Relaxed structures: F-43m CdSe(110) on I-42d CuInTe2(110)

2 cells of CdSe(110) on 1 of CuInTe2(110), with [1-1-2] along [1-11]; the film is strained by +1.6% and +1.5% in the plane and −1.5% along its normal. The learned potential PET-MAD placed the film on the substrate, for up to three pairs of terminations. DFT then relaxed up to 6 Å on each side of the interface, with the rest of the substrate held and the rest of the film rigid, and the same atoms of each slab alone.

The interface (22 Cd, 11 Cu, 11 In, 22 Se and 22 Te atoms), relaxed in r2SCAN+rVV10:
88
Lattice="7.5997 0 0 -2.5272 7.1672 0 0 0 60.48" pbc="T T F"
Te 2.294 6.181 7.372
Te -0.016 2.795 7.483
In 7.072 0.182 8.306
Cu 2.158 3.858 8.293
Cu 1.48 7.069 9.636
Te 3.759 2.514 9.701
In -1.269 3.646 9.831
Te -1.065 6.421 10.001
Te 2.629 6.36 11.852
In 2.54 3.551 12.006
Cu -2.525 7.165 11.988
Te -0.084 2.565 12.155
Te -1.348 6.149 14.05
In 3.8 0 14.2
Cu -1.264 3.584 14.2
Te 3.889 2.81 14.35
Te 0.089 2.81 16.245
In 0 0 16.395
Cu 2.536 3.584 16.395
Te 2.452 6.149 16.545
Te 3.715 2.565 18.44
Cu 3.8 0 18.59
In -1.264 3.584 18.59
Te -1.174 6.394 18.741
Te 2.625 6.394 20.635
Cu 0 0 20.785
In 2.536 3.584 20.785
Te -0.084 2.565 20.936
Te -1.348 6.149 22.83
In 3.8 0 22.981
Cu -1.264 3.584 22.981
Te 3.889 2.81 23.131
Te 0.1 2.792 25.003
Cu 2.547 3.585 25.181
In -2.517 7.145 25.185
Te 2.452 6.154 25.321
Te 3.72 2.559 27.228
In -1.264 3.591 27.311
Cu 1.282 7.152 27.364
Te -1.169 6.385 27.537
Te 2.601 6.434 29.433
In 2.572 3.668 29.544
Te -0.017 2.518 29.605
Cu 5.076 7.082 29.599
Se -1.414 6.391 31.61
Cd 3.635 0 31.682
Se 3.723 2.732 31.726
Cd 6.209 3.778 31.761
Cd 7.482 0.082 33.771
Se -0.102 2.756 33.84
Cd 2.376 3.708 33.834
Se 2.44 6.356 33.833
Cd 3.66 0.095 35.947
Se 3.704 2.76 35.93
Se -1.365 6.349 35.928
Cd 6.201 3.689 35.952
Cd 7.477 0.092 38.059
Se -0.091 2.758 38.057
Cd 2.414 3.676 38.059
Se 2.445 6.341 38.057
Cd 3.677 0.092 40.187
Se 3.709 2.758 40.186
Cd 6.213 3.676 40.187
Se -1.355 6.341 40.186
Cd 7.477 0.092 42.316
Se -0.091 2.758 42.315
Cd 2.414 3.676 42.316
Se 2.445 6.341 42.315
Cd 3.677 0.092 44.444
Se 3.709 2.758 44.443
Cd 6.213 3.676 44.444
Se -1.355 6.341 44.443
Cd 7.477 0.092 46.573
Se -0.091 2.758 46.572
Cd 2.414 3.676 46.573
Se 2.445 6.341 46.572
Cd 3.646 0.117 48.647
Cd 6.182 3.7 48.647
Se 3.677 2.783 48.728
Se -1.387 6.366 48.728
Se -0.112 2.771 50.783
Se 2.424 6.354 50.783
Cd 7.455 0.107 50.927
Cd 2.391 3.691 50.927
Cd 3.28 0.37 52.398
Cd 5.817 3.953 52.398
Se 3.578 2.849 53.108
Se -1.486 6.432 53.108

The strained slab of F-43m CdSe(110) alone (22 Cd and 22 Se atoms), relaxed in r2SCAN+rVV10:
44
Lattice="7.5997 0 0 -2.5272 7.1672 0 0 0 35.84" pbc="T T F"
Se 3.59 2.842 7.128
Se -1.474 6.426 7.128
Cd 3.289 0.365 7.836
Cd 5.825 3.949 7.836
Cd 7.464 0.1 9.308
Cd 2.4 3.684 9.308
Se -0.104 2.766 9.45
Se 2.432 6.35 9.45
Se 3.682 2.776 11.503
Se -1.381 6.359 11.503
Cd 3.654 0.106 11.585
Cd 6.19 3.69 11.585
Cd 7.486 0.086 13.663
Se -0.082 2.751 13.662
Cd 2.422 3.669 13.663
Se 2.454 6.335 13.662
Cd 3.686 0.086 15.792
Se 3.718 2.751 15.79
Cd 6.222 3.669 15.792
Se -1.346 6.335 15.79
Cd 7.486 0.086 17.92
Se -0.082 2.751 17.919
Cd 2.422 3.669 17.92
Se 2.454 6.335 17.919
Cd 3.686 0.086 20.049
Se 3.718 2.751 20.048
Cd 6.222 3.669 20.049
Se -1.346 6.335 20.048
Cd 7.486 0.086 22.177
Se -0.082 2.751 22.176
Cd 2.422 3.669 22.177
Se 2.454 6.335 22.176
Cd 3.655 0.11 24.252
Se 3.686 2.776 24.332
Cd 6.191 3.694 24.252
Se -1.378 6.36 24.332
Se -0.103 2.764 26.388
Se 2.433 6.348 26.388
Cd 7.463 0.101 26.531
Cd 2.4 3.684 26.531
Cd 3.289 0.363 28.002
Cd 5.826 3.947 28.002
Se 3.587 2.842 28.712
Se -1.477 6.426 28.712
